Crystal record: CsK3In6 (I4mm)

CsK3In6 was modelled from Cs2In3 (I4/mmm; itself a constructed crystal) by replacing 75% of the Cs by K in an ordered pattern.

VASP relaxed the cell in PBEsol, with PBE PAW potentials (K_sv, In_d, Cs_sv), a 450 eV cutoff, Gaussian smearing of 0.02 eV. A copy was also relaxed with LDA+SOC (our DFT code) and the machine-learned potential PET-OMat-S.

Computing times, on virtual CPUs of a shared AMD EPYC server
Method | k-points | One run
PBEsol (VASP) | 4×4×4 | not given
LDA+SOC (our DFT code) | 4×4×4 | 59 s on 2 CPUs
HLE17 (VASP) | 4×4×4 | not given
r2SCAN (GPAW) | 4×4×4 | not given
HSE06 (our DFT code) | 2×2×2 | 39 s on 1 CPU
r2SCANh+SOC (our DFT code) | 2×2×2 | 83 s on 4 CPUs
PET-OMat-S | n/a | under 1 s on 1 CPU
One run is the wall time to compute the 10-atom cell from scratch, at fixed geometry with those k-points, plus any analysis of its bands, orbitals and charges, which differs between methods.

A machine-learned potential finds that this structure, once disturbed, distorts and gains at least 14 meV per atom.

The crystal is tetragonal (I4mm). Its primitive cell in JSON:
{"lattice_angstrom": [[0.0, -6.8001, 0.0], [-6.8001, 0.0, 0.0], [3.4001, -3.4001, -7.8046]], "species": ["In", "In", "In", "In", "In", "In", "K", "K", "K", "Cs"], "fractional": [[0.1512, 0.8488, 0.6976], [0.8503, 0.1497, 0.2994], [0.0001, 0.7034, 0.9997], [0.0001, 0.2963, 0.9997], [0.7037, 0.9999, 0.9997], [0.2966, 0.9999, 0.9997], [0.7522, 0.7478, 0.4956], [0.2522, 0.2478, 0.4956], [0.3862, 0.6138, 0.2277], [0.6073, 0.3927, 0.7853]]}

Property | Method and value
Formation energy (eV/atom) | PBEsol gives −0.141, LDA+SOC gives −0.187, PET-OMat-S gives −0.125
Volume per atom (Å³) | PBEsol gives 36.09, LDA+SOC gives 33.94, PET-OMat-S gives 39.63

r2SCAN in the program GPAW disagrees on the band gap, giving 0.27 eV.

At 0 K, PBEsol in our DFT code finds a vibration that is very soft or unstable.